Relaxed structures from a DFT study of TaF5 adsorbed on bare C54-TiSi2(001)

They can include metastable forms and reference structures, such as a clean host or a free molecule. Learned potentials proposed many of the starting structures, and made any amorphous part.

A slab (F5Si64TaTi32), relaxed in rev-vdW-DF2 with the first 48 atoms held:
102
Lattice="12.6175 0 0 -1.7729 12.5619 0 0 0 27.1512" pbc="T T F"
Si 4.99 0.255 5.028
Ti 2.255 0.785 5.028
Si 12.138 1.314 5.028
Si 9.5 1.826 5.028
Ti 6.765 2.355 5.028
Si 4.03 2.885 5.028
Si 1.392 3.396 5.028
Ti 11.275 3.926 5.028
Si 8.541 4.455 5.028
Si 5.902 4.967 5.028
Ti 3.168 5.496 5.028
Si 0.432 6.026 5.028
Si 10.412 6.536 5.028
Ti 7.678 7.066 5.028
Si 4.942 7.595 5.028
Si 2.305 8.107 5.028
Ti -0.43 8.636 5.028
Si 9.453 9.166 5.028
Si 6.814 9.677 5.028
Ti 4.08 10.207 5.028
Si 1.344 10.736 5.028
Si -1.293 11.247 5.028
Ti 8.59 11.777 5.028
Si 5.855 12.306 5.028
Ti 0 0 7.167
Si 9.883 0.53 7.167
Si 7.244 1.041 7.167
Ti 4.51 1.571 7.167
Si 1.775 2.1 7.167
Si 11.755 2.611 7.167
Ti 9.02 3.141 7.167
Si 6.285 3.67 7.167
Si 3.647 4.181 7.167
Ti 0.912 4.71 7.167
Si 10.795 5.24 7.167
Si 8.157 5.751 7.167
Ti 5.422 6.281 7.167
Si 2.688 6.811 7.167
Si 0.049 7.322 7.167
Ti 9.932 7.852 7.167
Si 7.197 8.381 7.167
Si 4.559 8.892 7.167
Ti 1.825 9.421 7.167
Si -0.91 9.951 7.167
Si 9.069 10.462 7.167
Ti 6.334 10.992 7.167
Si 3.6 11.521 7.167
Si 0.961 12.032 7.167
Si 0.898 1.063 9.324
Si 8.118 2.099 9.294
Ti 2.702 3.152 9.321
Si 9.942 4.215 9.289
Si 1.841 5.733 9.318
Ti 11.727 6.287 9.29
Si 8.992 6.847 9.333
Si 6.335 7.333 9.312
Si 0.917 8.376 9.318
Si 10.88 8.854 9.33
Ti 8.142 9.413 9.295
Si 5.398 9.964 9.318
Si 9.948 11.486 9.295
Si 7.279 11.975 9.323
Ti 4.562 12.544 9.312
Si 3.601 0.525 9.367
Ti 10.809 1.569 9.395
Si 5.41 2.619 9.352
Si -0.015 3.702 9.376
Ti 7.238 4.711 9.378
Si 4.521 5.207 9.354
Ti 3.625 7.853 9.384
Si 2.727 10.503 9.357
Ti 0.011 10.992 9.355
Si 11.298 0.016 11.418
Ti 8.65 0.767 11.402
Si 5.912 1.311 11.392
Si 3.11 1.836 11.432
Si 10.3 3.101 11.401
Si 7.766 3.22 11.431
Si 2.142 4.521 11.429
Ti 9.443 5.536 11.437
Si 6.725 6.202 11.441
Si 0.529 9.525 11.444
Ti 10.446 10.169 11.443
Si 5.118 11.2 11.437
Si -0.525 12.432 11.424
Si -0.469 5.101 11.519
Si 4.131 6.386 11.469
Ti 1.4 7.05 11.454
Si 11.276 7.534 11.487
Si 8.6 8.192 11.505
Ti 5.843 8.65 11.454
Si 3.119 9.324 11.471
Si 7.698 10.639 11.511
Ti 4.96 3.814 11.619
Ti 2.288 11.893 11.634
Ti 0.382 2.366 11.656
F 0.11 2.378 13.437
Ta 4.539 1.575 13.558
F 5 3.589 13.652
F 2.332 12.121 13.669
F 6.245 1.212 14.349
F 2.933 1.938 14.502

A slab (F5Si64TaTi32), relaxed in vdW-DF2 with the first 48 atoms held:
102
Lattice="12.8861 0 0 -1.8106 12.8293 0 0 0 27.729" pbc="T T F"
Si 5.096 0.261 5.135
Ti 2.303 0.802 5.135
Si 12.396 1.342 5.135
Si 9.702 1.865 5.135
Ti 6.909 2.405 5.135
Si 4.116 2.946 5.135
Si 1.421 3.468 5.135
Ti 11.515 4.009 5.135
Si 8.722 4.55 5.135
Si 6.028 5.072 5.135
Ti 3.235 5.613 5.135
Si 0.442 6.154 5.135
Si 10.634 6.676 5.135
Ti 7.841 7.217 5.135
Si 5.048 7.757 5.135
Si 2.354 8.28 5.135
Ti -0.44 8.82 5.135
Si 9.654 9.361 5.135
Si 6.959 9.883 5.135
Ti 4.166 10.424 5.135
Si 1.373 10.964 5.135
Si -1.321 11.486 5.135
Ti 8.773 12.027 5.135
Si 5.979 12.568 5.135
Ti 0 0 7.319
Si 10.093 0.541 7.319
Si 7.399 1.063 7.319
Ti 4.606 1.604 7.319
Si 1.813 2.144 7.319
Si 12.005 2.666 7.319
Ti 9.212 3.207 7.319
Si 6.419 3.749 7.319
Si 3.725 4.27 7.319
Ti 0.931 4.811 7.319
Si 11.025 5.352 7.319
Si 8.331 5.873 7.319
Ti 5.538 6.415 7.319
Si 2.745 6.956 7.319
Si 0.05 7.478 7.319
Ti 10.144 8.019 7.319
Si 7.35 8.559 7.319
Si 4.656 9.081 7.319
Ti 1.864 9.622 7.319
Si -0.929 10.163 7.319
Si 9.262 10.685 7.319
Ti 6.469 11.226 7.319
Si 3.677 11.766 7.319
Si 0.982 12.288 7.319
Si 3.691 0.543 9.546
Si 0.899 1.087 9.454
Si 8.274 2.212 9.467
Si 5.468 2.684 9.545
Ti 2.74 3.241 9.537
Si -0.004 3.744 9.523
Si 10.239 4.235 9.479
Ti 7.389 4.816 9.524
Si 1.82 5.883 9.473
Si 9.309 6.908 9.461
Si 6.391 7.522 9.495
Si 0.925 8.598 9.484
Si 11.075 9.023 9.548
Si 5.511 10.207 9.492
Si 2.75 10.717 9.538
Ti -0.016 11.261 9.548
Si 10.111 11.765 9.501
Si 7.416 12.232 9.479
Ti 4.635 12.823 9.481
Ti 11.026 1.593 9.574
Si 4.656 5.34 9.616
Ti -0.902 6.426 9.556
Ti 3.713 8.023 9.575
Ti 8.307 9.607 9.61
Si 7.867 7.144 11.401
Ti 8.724 0.832 11.528
Si 6.029 1.375 11.593
Si 3.138 1.803 11.627
Si 7.822 3.36 11.636
Si 2.434 4.892 11.584
Ti 9.882 5.567 11.611
Ti 1.484 7.269 11.602
Si 0.544 9.731 11.641
Ti 10.697 10.439 11.623
Si 5.023 11.393 11.621
Si -0.627 12.79 11.631
Si 11.511 0.061 11.673
Ti 0.409 2.415 11.709
Si 10.295 3.039 11.672
Ti 5.891 8.87 11.668
Si 3.08 9.538 11.689
Si 4.472 6.516 11.762
Si 7.51 11.165 11.771
Ti 2.329 12.134 11.796
Ti 4.999 3.834 11.866
Si 11.594 7.949 11.879
Si -0.51 5.785 12.224
Si 8.511 9.207 12.527
F 0.233 2.859 13.485
Ta 4.59 1.534 13.795
F 5.021 3.592 13.92
F 2.356 12.311 13.879
F 6.325 1.17 14.604
F 2.936 1.869 14.731

A slab (F5Si64TaTi32), relaxed in optB88-vdW with the first 48 atoms held:
102
Lattice="12.6778 0 0 -1.7814 12.6219 0 0 0 27.2808" pbc="T T F"
Si 5.014 0.257 5.052
Ti 2.265 0.789 5.052
Si 12.195 1.321 5.052
Si 9.545 1.835 5.052
Ti 6.797 2.366 5.052
Si 4.05 2.899 5.052
Si 1.398 3.412 5.052
Ti 11.329 3.945 5.052
Si 8.581 4.476 5.052
Si 5.93 4.99 5.052
Ti 3.183 5.522 5.052
Si 0.434 6.054 5.052
Si 10.462 6.568 5.052
Ti 7.714 7.1 5.052
Si 4.966 7.632 5.052
Si 2.316 8.146 5.052
Ti -0.433 8.677 5.052
Si 9.498 9.21 5.052
Si 6.847 9.723 5.052
Ti 4.099 10.256 5.052
Si 1.351 10.787 5.052
Si -1.299 11.3 5.052
Ti 8.631 11.833 5.052
Si 5.883 12.365 5.052
Ti 0 0 7.201
Si 9.93 0.532 7.201
Si 7.279 1.046 7.201
Ti 4.532 1.578 7.201
Si 1.783 2.11 7.201
Si 11.811 2.623 7.201
Ti 9.063 3.156 7.201
Si 6.315 3.688 7.201
Si 3.665 4.201 7.201
Ti 0.916 4.733 7.201
Si 10.847 5.265 7.201
Si 8.196 5.779 7.201
Ti 5.448 6.311 7.201
Si 2.701 6.843 7.201
Si 0.049 7.357 7.201
Ti 9.98 7.889 7.201
Si 7.231 8.421 7.201
Si 4.581 8.934 7.201
Ti 1.834 9.466 7.201
Si -0.914 9.999 7.201
Si 9.113 10.512 7.201
Ti 6.364 11.045 7.201
Si 3.617 11.576 7.201
Si 0.966 12.089 7.201
Si 8.164 2.109 9.333
Si 9.99 4.236 9.329
Ti 11.782 6.318 9.324
Ti 8.184 9.457 9.327
Si 9.999 11.54 9.335
Si 3.621 0.532 9.408
Si 0.895 1.07 9.361
Ti 10.86 1.577 9.444
Si 5.434 2.63 9.391
Ti 2.713 3.169 9.361
Si -0.016 3.726 9.421
Ti 7.276 4.731 9.426
Si 4.548 5.225 9.392
Si 1.851 5.754 9.358
Si 9.037 6.886 9.377
Si 6.363 7.365 9.351
Ti 3.644 7.89 9.441
Si 0.926 8.417 9.357
Si 10.933 8.889 9.373
Si 5.425 10.015 9.357
Si 2.737 10.558 9.395
Ti 0.011 11.046 9.405
Si 7.316 12.025 9.362
Ti 4.588 12.599 9.353
Ti 8.7 0.765 11.432
Si 5.944 1.317 11.432
Si 3.123 1.849 11.476
Si 10.343 3.13 11.45
Si 7.813 3.215 11.48
Si 2.135 4.543 11.478
Ti 9.486 5.567 11.472
Si 6.766 6.253 11.493
Si 4.168 6.379 11.513
Ti 1.42 7.082 11.484
Si 11.342 7.552 11.547
Ti 5.859 8.689 11.484
Si 3.121 9.406 11.516
Si 0.532 9.545 11.496
Ti 10.503 10.213 11.478
Si 5.168 11.247 11.487
Si -0.541 12.514 11.467
Si 9.57 12.62 11.47
Si -0.478 5.163 11.583
Si 8.621 8.271 11.576
Si 7.745 10.656 11.577
Ti 0.383 2.38 11.699
Ti 4.993 3.824 11.656
Ti 2.293 11.958 11.67
F 0.1 2.404 13.483
Ta 4.562 1.582 13.598
F 5.033 3.598 13.695
F 2.339 12.185 13.71
F 6.274 1.206 14.383
F 2.953 1.953 14.54
